Relaxed structures from a DFT study of CH3CHCH2 adsorbed on Ru/Si-terminated CsCl-type RuSi(110)

They can include metastable forms and reference structures, such as a clean host or a free molecule. Learned potentials proposed many of the starting structures, and made any amorphous part.

A slab (C3H6Ru32Si32), relaxed in rev-vdW-DF2 with the first 32 atoms held:
73
Lattice="10.1525 0 0 -3.3842 9.5719 0 0 0 22.5" pbc="T T F"
Ru 0.846 1.196 6
Si 3.384 1.196 6
Ru 5.922 1.196 6
Si 8.46 1.196 6
Si 0 3.59 6
Ru 2.538 3.59 6
Si 5.076 3.59 6
Ru 7.614 3.59 6
Ru -0.846 5.982 6
Si 1.692 5.982 6
Ru 4.23 5.982 6
Si 6.768 5.982 6
Si -1.692 8.375 6
Ru 0.846 8.375 6
Si 3.384 8.375 6
Ru 5.922 8.375 6
Si 0 0 8.072
Ru 2.538 0 8.072
Si 5.076 0 8.072
Ru 7.614 0 8.072
Ru -0.846 2.393 8.072
Si 1.692 2.393 8.072
Ru 4.23 2.393 8.072
Si 6.768 2.393 8.072
Si -1.692 4.786 8.072
Ru 0.846 4.786 8.072
Si 3.384 4.786 8.072
Ru 5.922 4.786 8.072
Ru -2.538 7.179 8.072
Si 0 7.179 8.072
Ru 2.538 7.179 8.072
Si 5.076 7.179 8.072
Ru 0.836 1.197 10.091
Ru 5.923 1.195 10.078
Ru 2.538 3.59 10.078
Ru 7.621 3.591 10.093
Ru -0.891 6.014 10.133
Ru 4.234 5.992 10.093
Ru 5.973 8.341 10.139
Ru 0.84 8.368 10.093
Si 3.386 1.2 10.169
Si 8.456 1.205 10.182
Si 0.003 3.581 10.18
Si 5.074 3.586 10.169
Si 1.701 5.981 10.179
Si 6.764 5.978 10.215
Si -1.683 8.38 10.209
Si 3.375 8.378 10.18
Ru 2.546 0.034 12.119
Ru 4.232 2.39 12.112
Ru 9.304 2.395 12.139
Ru 0.853 4.783 12.108
Ru 5.9 4.757 12.121
Ru 2.533 7.182 12.132
Ru 4.231 9.568 12.11
Si -0.004 0.017 12.207
Si 8.462 4.765 12.207
Si 0.019 7.193 12.223
Si 5.052 7.163 12.219
Si 5.09 0.01 12.293
Si 1.701 2.415 12.289
Si 6.763 2.372 12.291
Si 3.369 4.772 12.291
Ru -2.516 7.164 12.354
C 7.28 7.833 14.508
C 7.78 6.526 14.6
H 6.214 8.027 14.648
H 7.039 5.722 14.694
H -2.216 8.661 14.792
H -0.579 5.305 14.878
H -0.326 7.055 15.093
C -1.043 6.234 15.242
H -1.203 6.117 16.329

A slab (C3H6Ru32Si32), relaxed in rev-vdW-DF2 with the first 32 atoms held:
73
Lattice="10.1525 0 0 -3.3842 9.5719 0 0 0 22.5" pbc="T T F"
Ru 0.846 1.196 6
Si 3.384 1.196 6
Ru 5.922 1.196 6
Si 8.46 1.196 6
Si 0 3.59 6
Ru 2.538 3.59 6
Si 5.076 3.59 6
Ru 7.614 3.59 6
Ru -0.846 5.982 6
Si 1.692 5.982 6
Ru 4.23 5.982 6
Si 6.768 5.982 6
Si -1.692 8.375 6
Ru 0.846 8.375 6
Si 3.384 8.375 6
Ru 5.922 8.375 6
Si 0 0 8.072
Ru 2.538 0 8.072
Si 5.076 0 8.072
Ru 7.614 0 8.072
Ru -0.846 2.393 8.072
Si 1.692 2.393 8.072
Ru 4.23 2.393 8.072
Si 6.768 2.393 8.072
Si -1.692 4.786 8.072
Ru 0.846 4.786 8.072
Si 3.384 4.786 8.072
Ru 5.922 4.786 8.072
Ru -2.538 7.179 8.072
Si 0 7.179 8.072
Ru 2.538 7.179 8.072
Si 5.076 7.179 8.072
Ru 0.847 1.195 10.079
Ru 5.913 1.197 10.09
Ru 2.547 3.591 10.091
Ru 7.613 3.591 10.079
Ru -0.84 5.99 10.095
Ru 4.178 6.019 10.14
Ru 0.896 8.339 10.138
Ru 5.918 8.366 10.094
Si 3.379 1.205 10.182
Si 8.462 1.2 10.169
Si -0.002 3.585 10.168
Si 5.079 3.582 10.182
Si 1.68 5.973 10.2
Si 6.778 5.981 10.182
Si -1.701 8.374 10.182
Si 3.392 8.383 10.199
Ru 7.623 0.024 12.113
Ru -0.847 2.393 12.111
Ru 4.23 2.394 12.14
Ru 0.839 4.755 12.115
Ru 5.924 4.785 12.111
Ru -2.534 7.176 12.135
Ru -0.853 9.57 12.111
Si 5.059 0.023 12.202
Si 3.394 4.773 12.217
Si -0.015 7.176 12.242
Si 5.105 7.182 12.225
Si 0.008 0.007 12.288
Si 1.685 2.37 12.279
Si 6.775 2.409 12.288
Si 8.449 4.777 12.286
Ru 2.538 7.187 12.365
C 2.56 7.975 14.504
C 2.705 6.585 14.61
H 3.434 8.626 14.605
H 3.72 6.195 14.733
H 1.586 4.713 14.79
H 1.611 8.434 14.795
H 0.624 6.19 15.078
C 1.616 5.732 15.208
H 1.803 5.628 16.292

A slab (C3H6Ru32Si32), relaxed in rev-vdW-DF2 with the first 32 atoms held:
73
Lattice="10.1525 0 0 -3.3842 9.5719 0 0 0 22.5" pbc="T T F"
Ru 0.846 1.196 6
Si 3.384 1.196 6
Ru 5.922 1.196 6
Si 8.46 1.196 6
Si 0 3.59 6
Ru 2.538 3.59 6
Si 5.076 3.59 6
Ru 7.614 3.59 6
Ru -0.846 5.982 6
Si 1.692 5.982 6
Ru 4.23 5.982 6
Si 6.768 5.982 6
Si -1.692 8.375 6
Ru 0.846 8.375 6
Si 3.384 8.375 6
Ru 5.922 8.375 6
Si 0 0 8.072
Ru 2.538 0 8.072
Si 5.076 0 8.072
Ru 7.614 0 8.072
Ru -0.846 2.393 8.072
Si 1.692 2.393 8.072
Ru 4.23 2.393 8.072
Si 6.768 2.393 8.072
Si -1.692 4.786 8.072
Ru 0.846 4.786 8.072
Si 3.384 4.786 8.072
Ru 5.922 4.786 8.072
Ru -2.538 7.179 8.072
Si 0 7.179 8.072
Ru 2.538 7.179 8.072
Si 5.076 7.179 8.072
Ru 0.845 1.196 10.078
Ru 5.927 1.205 10.095
Ru 2.536 3.599 10.091
Ru 7.564 3.624 10.138
Ru 4.282 5.945 10.14
Ru -0.842 5.974 10.09
Ru 0.848 8.375 10.079
Ru 5.915 8.369 10.094
Si 3.381 1.193 10.167
Si 8.463 1.188 10.182
Si 0.01 3.588 10.182
Si 5.071 3.575 10.201
Si 1.684 5.982 10.182
Si 6.773 5.993 10.199
Si -1.689 8.378 10.169
Si 3.379 8.384 10.182
Ru 2.539 0 12.111
Ru 7.611 0.004 12.135
Ru 4.204 2.375 12.115
Ru 9.307 2.386 12.111
Ru 0.847 4.786 12.139
Ru -2.518 7.195 12.112
Ru 2.537 7.18 12.111
Si 6.771 2.378 12.242
Si -1.664 4.778 12.202
Si 3.369 4.791 12.218
Si 5.07 7.206 12.225
Si 0.004 0.009 12.289
Si 1.673 2.379 12.279
Si 0.014 7.191 12.289
Si 1.687 9.557 12.287
Ru 5.931 4.788 12.365
C 6.667 5.077 14.506
C 5.311 4.739 14.611
H 6.983 6.119 14.605
H 4.599 5.561 14.738
H 3.929 3.053 14.793
H 7.422 4.339 14.794
H 5.645 2.646 15.067
C 4.88 3.423 15.206
H 4.727 3.56 16.292

A slab (C3H6Ru32Si32), relaxed in rev-vdW-DF2 with the first 32 atoms held:
73
Lattice="10.1525 0 0 -3.3842 9.5719 0 0 0 22.5" pbc="T T F"
Ru 0.846 1.196 6
Si 3.384 1.196 6
Ru 5.922 1.196 6
Si 8.46 1.196 6
Si 0 3.59 6
Ru 2.538 3.59 6
Si 5.076 3.59 6
Ru 7.614 3.59 6
Ru -0.846 5.982 6
Si 1.692 5.982 6
Ru 4.23 5.982 6
Si 6.768 5.982 6
Si -1.692 8.375 6
Ru 0.846 8.375 6
Si 3.384 8.375 6
Ru 5.922 8.375 6
Si 0 0 8.072
Ru 2.538 0 8.072
Si 5.076 0 8.072
Ru 7.614 0 8.072
Ru -0.846 2.393 8.072
Si 1.692 2.393 8.072
Ru 4.23 2.393 8.072
Si 6.768 2.393 8.072
Si -1.692 4.786 8.072
Ru 0.846 4.786 8.072
Si 3.384 4.786 8.072
Ru 5.922 4.786 8.072
Ru -2.538 7.179 8.072
Si 0 7.179 8.072
Ru 2.538 7.179 8.072
Si 5.076 7.179 8.072
Ru 0.842 1.187 10.094
Ru 5.972 1.16 10.138
Ru 2.539 3.588 10.078
Ru 7.605 3.59 10.09
Ru -0.847 5.984 10.079
Ru 4.239 5.984 10.091
Ru 0.852 8.383 10.095
Ru 5.87 8.412 10.139
Si 3.376 1.196 10.182
Si 8.468 1.203 10.2
Si 0.002 3.593 10.169
Si 5.071 3.598 10.182
Si 1.69 5.978 10.167
Si 6.771 5.974 10.182
Si -1.682 8.374 10.182
Si 3.372 8.366 10.201
Ru -0.837 2.418 12.113
Ru 4.223 2.391 12.111
Ru 0.845 4.786 12.111
Ru 5.922 4.787 12.14
Ru 2.53 7.147 12.115
Ru -2.536 7.178 12.111
Ru -0.842 9.569 12.135
Si 0.028 0.003 12.225
Si 6.751 2.416 12.202
Si 5.087 7.167 12.217
Si 1.677 9.569 12.242
Si 1.7 2.4 12.289
Si -1.686 4.803 12.289
Si 3.377 4.763 12.279
Si -0.012 7.169 12.287
Ru 7.615 0.007 12.364
C 7.621 0.795 14.503
H 8.48 1.465 14.605
C 4.414 8.98 14.61
H 5.439 8.616 14.733
H 6.661 1.232 14.794
H 3.361 7.075 14.814
H 2.343 8.521 15.062
C 3.348 8.101 15.212
H 3.525 8.026 16.3

A slab (C3H6Ru32Si32), relaxed in rev-vdW-DF2 with the first 32 atoms held:
73
Lattice="10.1525 0 0 -3.3842 9.5719 0 0 0 22.5" pbc="T T F"
Ru 0.846 1.196 6
Si 3.384 1.196 6
Ru 5.922 1.196 6
Si 8.46 1.196 6
Si 0 3.59 6
Ru 2.538 3.59 6
Si 5.076 3.59 6
Ru 7.614 3.59 6
Ru -0.846 5.982 6
Si 1.692 5.982 6
Ru 4.23 5.982 6
Si 6.768 5.982 6
Si -1.692 8.375 6
Ru 0.846 8.375 6
Si 3.384 8.375 6
Ru 5.922 8.375 6
Si 0 0 8.072
Ru 2.538 0 8.072
Si 5.076 0 8.072
Ru 7.614 0 8.072
Ru -0.846 2.393 8.072
Si 1.692 2.393 8.072
Ru 4.23 2.393 8.072
Si 6.768 2.393 8.072
Si -1.692 4.786 8.072
Ru 0.846 4.786 8.072
Si 3.384 4.786 8.072
Ru 5.922 4.786 8.072
Ru -2.538 7.179 8.072
Si 0 7.179 8.072
Ru 2.538 7.179 8.072
Si 5.076 7.179 8.072
Ru 0.846 1.197 10.078
Ru 5.929 1.198 10.093
Ru 2.542 3.599 10.093
Ru 7.569 3.622 10.133
Ru 4.281 5.948 10.139
Ru -0.852 5.975 10.093
Ru 0.846 8.374 10.078
Ru 5.913 8.376 10.09
Si 3.382 1.194 10.169
Si 8.463 1.188 10.18
Si 0.009 3.589 10.18
Si 5.072 3.586 10.216
Si 1.683 5.985 10.18
Si 6.777 5.987 10.209
Si -1.69 8.379 10.169
Si 3.38 8.384 10.182
Ru 7.612 0.003 12.139
Ru -0.84 2.39 12.108
Ru 4.208 2.365 12.122
Ru 0.841 4.79 12.133
Ru -2.529 7.214 12.119
Ru 2.539 7.175 12.11
Ru -0.844 9.57 12.112
Si 6.77 2.373 12.208
Si -1.672 4.8 12.223
Si 3.36 4.77 12.219
Si 5.073 7.197 12.206
Si 0.01 0.023 12.29
Si 1.677 2.38 12.292
Si 0.015 7.19 12.295
Si 1.687 9.551 12.292
Ru 5.944 4.774 12.353
C 5.6 5.454 14.505
C 6.084 4.141 14.601
H 4.538 5.662 14.647
H 5.334 3.346 14.696
H 6.267 6.275 14.786
H 7.867 2.904 14.873
H 8.134 4.65 15.103
C 7.409 3.834 15.244
H 7.246 3.708 16.329
